Relaxed crystal structures

Hf2In2N (P-3m1), relaxed in r2SCAN:
{"group": "P-3m1", "cell": {"a": 3.24, "c": 10}, "sites": [["N", "1a", 0, 0, 0], ["Hf", "2d", "1/3", "2/3", 0.1258], ["In", "2d", "2/3", "1/3", 0.3698]]}

Hf2In2N (R-3m), relaxed in r2SCAN:
{"group": "R-3m", "cell": {"a": 3.249, "c": 30.593}, "sites": [["Hf", "6c", 0, 0, 0.2927], ["In", "6c", 0, 0, 0.4536], ["N", "3a", 0, 0, 0]]}

Hf4Sn2N3 (P-3m1), relaxed in r2SCAN:
{"group": "P-3m1", "cell": {"a": 3.241, "c": 15.134}, "sites": [["N", "1a", 0, 0, 0], ["Hf", "2d", "1/3", "2/3", 0.0888], ["N", "2d", "2/3", "1/3", 0.1682], ["Hf", "2c", 0, 0, 0.2553], ["Sn", "2d", "1/3", "2/3", 0.4134]]}

Hf2Sn2N (P-3m1), relaxed in r2SCAN:
{"group": "P-3m1", "cell": {"a": 3.256, "c": 11.001}, "sites": [["N", "1a", 0, 0, 0], ["Hf", "2d", "1/3", "2/3", 0.1118], ["Sn", "2d", "2/3", "1/3", 0.3421]]}

Hf4Sn2N3 (C2/m), relaxed in r2SCAN:
{"group": "C2/m", "cell": {"a": 5.567, "b": 3.24, "c": 15.561, "beta": 92.07}, "sites": [["N", "2a", 0, 0, 0], ["Hf", "4i", 0.6755, 0, 0.0865], ["N", "4i", 0.3489, 0, 0.1651], ["Hf", "4i", 0.0225, 0, 0.2489], ["Sn", "4i", 0.7083, 0, 0.4067]]}

Hf4Sn2N3 (P-6m2), relaxed in r2SCAN:
{"group": "P-6m2", "cell": {"a": 3.221, "c": 15.612}, "sites": [["N", "1a", 0, 0, 0], ["Hf", "2h", "1/3", "2/3", 0.0922], ["N", "2i", "2/3", "1/3", 0.1685], ["Hf", "2g", 0, 0, 0.2523], ["Sn", "2h", "1/3", "2/3", 0.4062]]}

Hf4Sn2N3 (R-3m), relaxed in r2SCAN:
{"group": "R-3m", "cell": {"a": 3.238, "c": 46.083}, "sites": [["N", "3a", 0, 0, 0], ["Hf", "6c", 0, 0, 0.3625], ["N", "6c", 0, 0, 0.278], ["Hf", "6c", 0, 0, 0.0835], ["Sn", "6c", 0, 0, 0.4684]]}

Hf5Sn2N4 (P-6m2), relaxed in r2SCAN:
{"group": "P-6m2", "cell": {"a": 3.201, "c": 18.212}, "sites": [["Hf", "1a", 0, 0, 0], ["N", "2h", "1/3", "2/3", 0.0772], ["Hf", "2i", "2/3", "1/3", 0.1463], ["N", "2g", 0, 0, 0.2151], ["Hf", "2h", "1/3", "2/3", 0.2897], ["Sn", "2i", "2/3", "1/3", 0.4203]]}

Pb2Hf5N4 (P-6m2), relaxed in r2SCAN:
{"group": "P-6m2", "cell": {"a": 3.219, "c": 19.712}, "sites": [["Hf", "1a", 0, 0, 0], ["N", "2h", "1/3", "2/3", 0.0706], ["Hf", "2i", "2/3", "1/3", 0.1347], ["N", "2g", 0, 0, 0.1986], ["Hf", "2h", "1/3", "2/3", 0.2647], ["Pb", "2i", "2/3", "1/3", 0.3994]]}

Ti5Sn2N4 (P-6m2), relaxed in r2SCAN:
{"group": "P-6m2", "cell": {"a": 3.028, "c": 17.413}, "sites": [["Ti", "1a", 0, 0, 0], ["N", "2h", "1/3", "2/3", 0.0744], ["Ti", "2i", "2/3", "1/3", 0.1422], ["N", "2g", 0, 0, 0.2122], ["Ti", "2h", "1/3", "2/3", 0.2785], ["Sn", "2i", "2/3", "1/3", 0.4131]]}

Hf7Sn2N6 (P-6m2), relaxed in r2SCAN:
{"group": "P-6m2", "cell": {"a": 3.205, "c": 23.437}, "sites": [["Hf", "1a", 0, 0, 0], ["N", "2h", "1/3", "2/3", 0.0592], ["Hf", "2i", "2/3", "1/3", 0.1126], ["N", "2g", 0, 0, 0.169], ["Hf", "2h", "1/3", "2/3", 0.2266], ["N", "2i", "2/3", "1/3", 0.279], ["Hf", "2g", 0, 0, 0.3357], ["Sn", "2h", "1/3", "2/3", 0.4377]]}

Hf5Ti2Sn2N6 (P-6m2), relaxed in r2SCAN:
{"group": "P-6m2", "cell": {"a": 3.18, "c": 22.84}, "sites": [["Hf", "1a", 0, 0, 0], ["N", "2h", "1/3", "2/3", 0.061], ["Hf", "2i", "2/3", "1/3", 0.1161], ["N", "2g", 0, 0, 0.1738], ["Hf", "2h", "1/3", "2/3", 0.234], ["N", "2i", "2/3", "1/3", 0.2887], ["Ti", "2g", 0, 0, 0.3375], ["Sn", "2h", "1/3", "2/3", 0.4361]]}

Hf11Sn2N10 (P-6m2), relaxed in r2SCAN:
{"group": "P-6m2", "cell": {"a": 3.204, "c": 33.868}, "sites": [["Hf", "1a", 0, 0, 0], ["N", "2h", "1/3", "2/3", 0.041], ["Hf", "2i", "2/3", "1/3", 0.0781], ["N", "2g", 0, 0, 0.1165], ["Hf", "2h", "1/3", "2/3", 0.1561], ["N", "2i", "2/3", "1/3", 0.194], ["Hf", "2g", 0, 0, 0.2319], ["N", "2h", "1/3", "2/3", 0.2715], ["Hf", "2i", "2/3", "1/3", 0.3105], ["N", "2g", 0, 0, 0.3471], ["Hf", "2h", "1/3", "2/3", 0.3862], ["Sn", "2i", "2/3", "1/3", 0.4569]]}

Hf11Sn2N10 (P-3m1), relaxed in r2SCAN:
{"group": "P-3m1", "cell": {"a": 3.186, "c": 34.276}, "sites": [["Hf", "1a", 0, 0, 0], ["N", "2d", "1/3", "2/3", 0.0365], ["Hf", "2d", "2/3", "1/3", 0.0776], ["N", "2d", "1/3", "2/3", 0.1188], ["Hf", "2c", 0, 0, 0.1555], ["N", "2d", "2/3", "1/3", 0.1917], ["Hf", "2d", "1/3", "2/3", 0.2328], ["N", "2d", "2/3", "1/3", 0.2739], ["Hf", "2c", 0, 0, 0.3112], ["N", "2d", "1/3", "2/3", 0.3476], ["Hf", "2d", "2/3", "1/3", 0.3871], ["Sn", "2c", 0, 0, 0.457]]}

Hf5Sn2N4 (P63/mmc), relaxed in r2SCAN:
{"group": "P6_3/mmc", "cell": {"a": 3.203, "c": 36.459}, "sites": [["Hf", "2c", "1/3", "2/3", 0.25], ["N", "4f", "2/3", "1/3", 0.2115], ["Hf", "4e", 0, 0, 0.1769], ["N", "4f", "1/3", "2/3", 0.1425], ["Hf", "4f", "2/3", "1/3", 0.1055], ["Sn", "4e", 0, 0, 0.0403]]}

Hf11Sn2N10 (P-6m2), relaxed in r2SCAN:
{"group": "P-6m2", "cell": {"a": 3.184, "c": 34.256}, "sites": [["Hf", "1a", 0, 0, 0], ["N", "2h", "1/3", "2/3", 0.0411], ["Hf", "2i", "2/3", "1/3", 0.0777], ["N", "2g", 0, 0, 0.1145], ["Hf", "2h", "1/3", "2/3", 0.1557], ["N", "2g", 0, 0, 0.1966], ["Hf", "2i", "2/3", "1/3", 0.2333], ["N", "2h", "1/3", "2/3", 0.2701], ["Hf", "2g", 0, 0, 0.3118], ["N", "2h", "1/3", "2/3", 0.3513], ["Hf", "2i", "2/3", "1/3", 0.3886], ["Sn", "2g", 0, 0, 0.4575]]}

Hf11Sn2N10 (P63/mmc), relaxed in r2SCAN:
{"group": "P6_3/mmc", "cell": {"a": 3.186, "c": 68.475}, "sites": [["Hf", "2a", 0, 0, 0], ["N", "4f", "1/3", "2/3", 0.0183], ["Hf", "4f", "2/3", "1/3", 0.0388], ["N", "4f", "1/3", "2/3", 0.0595], ["Hf", "4e", 0, 0, 0.0778], ["N", "4f", "2/3", "1/3", 0.096], ["Hf", "4f", "1/3", "2/3", 0.1165], ["N", "4f", "2/3", "1/3", 0.1371], ["Hf", "4e", 0, 0, 0.1558], ["N", "4f", "1/3", "2/3", 0.174], ["Hf", "4f", "2/3", "1/3", 0.1939], ["Sn", "4e", 0, 0, 0.2288]]}
